Relaxed structures: Fm-3m Pt(100) on Fdd2 Ba3P4(010)

6 cells of Pt(100) on 1 of Ba3P4(010), with [03-1] along [001]; the film is strained by +3.5% and −4.7% in the plane and +1.0% along its normal. The learned potential PET-MAD placed the film on the substrate, for up to three pairs of terminations. DFT then relaxed up to 6 Å on each side of the interface, with the rest of the substrate held and the rest of the film rigid, and the same atoms of each slab alone.

The interface (15 Ba, 20 P and 36 Pt atoms), relaxed in r2SCAN+rVV10:
71
Lattice="6.1838 0 0 -3.0919 7.4118 0 0 0 48" pbc="T T F"
Ba 1.754 3.88 7.396
P -1.358 5.068 7.463
P 3.07 1.131 8.739
P -0.038 6.246 8.794
Ba 3.134 7.273 9.025
P 1.713 2.287 10.138
Ba -1.422 3.569 10.338
Ba 0.053 7.348 11.891
P 3.228 5.961 11.996
P -1.584 4.859 13.345
Ba 1.549 3.706 13.402
P 4.6 2.552 13.458
P 3.222 1.435 14.795
Ba 0.053 0.078 14.879
Ba -1.493 3.784 16.479
P 1.676 5.141 16.563
P 3.054 6.258 17.9
Ba 3.095 0 17.956
P -0.038 1.154 18.012
P 4.768 2.271 19.349
Ba 1.599 3.628 19.434
Ba -3.039 7.334 21.033
P 0.13 5.977 21.117
Ba -1.543 3.706 22.51
P 1.508 4.859 22.454
P 1.508 2.552 22.567
P 0.121 1.426 23.882
Ba 3.147 0.066 24.007
Ba 1.558 3.703 25.544
P -1.57 5.122 25.617
P -0.032 6.084 26.853
P 2.868 0.853 27.277
Ba 2.93 6.951 27.88
Ba -1.261 3.461 28.396
P 2.634 0.827 29.483
Pt 0.699 1.502 30.509
Pt -1.182 6.363 30.598
Pt 4.499 0.27 30.706
Pt 2.521 5.255 30.67
Pt 3.224 2.682 30.775
Pt 0.137 4.068 30.875
Pt -0.893 2.156 32.692
Pt -1.894 4.624 32.664
Pt -2.953 7.1 32.693
Pt 2.64 0.893 32.807
Pt 0.7 5.903 32.772
Pt 1.736 3.409 32.882
Pt 4.53 0.326 34.73
Pt 0.883 1.54 34.75
Pt -0.123 4.032 34.728
Pt 2.509 5.279 34.748
Pt -1.144 6.488 34.742
Pt 3.527 2.791 34.763
Pt 2.728 0.938 36.717
Pt -0.88 2.174 36.717
Pt 1.697 3.409 36.717
Pt -1.91 4.644 36.717
Pt 0.666 5.88 36.717
Pt -2.941 7.115 36.717
Pt 4.532 0.318 38.694
Pt 0.925 1.553 38.694
Pt 3.502 2.788 38.694
Pt -0.106 4.024 38.694
Pt 2.471 5.259 38.694
Pt -1.136 6.494 38.694
Pt 2.729 0.935 40.626
Pt -0.879 2.17 40.626
Pt 1.698 3.405 40.626
Pt -1.909 4.64 40.626
Pt 0.667 5.876 40.626
Pt -2.94 7.111 40.626

The slab of Fdd2 Ba3P4(010) alone (15 Ba and 20 P atoms), relaxed in r2SCAN+rVV10:
35
Lattice="6.1838 0 0 -3.0919 7.4118 0 0 0 34.56" pbc="T T F"
Ba 1.754 3.88 6.713
P -1.358 5.068 6.781
P 3.07 1.131 8.057
P -0.038 6.246 8.112
Ba 3.134 7.273 8.343
P 1.713 2.287 9.456
Ba -1.422 3.569 9.656
Ba 0.053 7.348 11.209
P 3.228 5.961 11.314
Ba 1.549 3.706 12.72
P -1.584 4.859 12.664
P 4.6 2.552 12.776
P 3.222 1.435 14.113
Ba 0.053 0.078 14.197
Ba -1.493 3.784 15.797
P 1.676 5.141 15.881
P 3.054 6.258 17.218
Ba 3.095 0 17.274
P -0.038 1.154 17.331
P 4.768 2.271 18.667
Ba 1.599 3.628 18.752
P 0.13 5.977 20.436
Ba -3.039 7.334 20.351
Ba -1.543 3.706 21.828
P 1.508 4.859 21.772
P 1.508 2.552 21.885
P 0.121 1.44 23.219
Ba 3.129 0.043 23.357
Ba 1.661 3.819 24.899
P -1.365 5.112 25.112
Ba 0.047 0.132 26.228
P 3.065 1.168 26.445
P -0.003 6.279 26.502
P 1.719 2.349 27.752
Ba -1.346 3.542 27.876

The strained slab of Fm-3m Pt(100) alone (36 Pt atoms), relaxed in r2SCAN+rVV10:
36
Lattice="6.1838 0 0 -3.0919 7.4118 0 0 0 23.04" pbc="T T F"
Pt 4.521 0.319 6.624
Pt 0.916 1.554 6.624
Pt 3.491 2.789 6.623
Pt -0.114 4.025 6.623
Pt 2.459 5.26 6.623
Pt -1.147 6.495 6.624
Pt 2.718 0.936 8.56
Pt -0.889 2.171 8.558
Pt 1.688 3.406 8.56
Pt -1.92 4.642 8.558
Pt 0.657 5.877 8.56
Pt -2.951 7.112 8.558
Pt 4.522 0.318 10.529
Pt 0.914 1.553 10.529
Pt 3.491 2.788 10.529
Pt -0.117 4.023 10.529
Pt 2.46 5.259 10.529
Pt -1.148 6.494 10.529
Pt 2.718 0.935 12.506
Pt -0.889 2.171 12.506
Pt 1.687 3.406 12.506
Pt -1.92 4.641 12.506
Pt 0.657 5.876 12.506
Pt -2.951 7.112 12.506
Pt 4.523 0.314 14.483
Pt 0.915 1.55 14.483
Pt 3.492 2.785 14.483
Pt -0.115 4.02 14.483
Pt 2.461 5.256 14.483
Pt -1.146 6.491 14.483
Pt 2.719 0.931 16.416
Pt -0.888 2.167 16.416
Pt 1.688 3.402 16.416
Pt -1.919 4.637 16.416
Pt 0.658 5.873 16.416
Pt -2.95 7.108 16.416
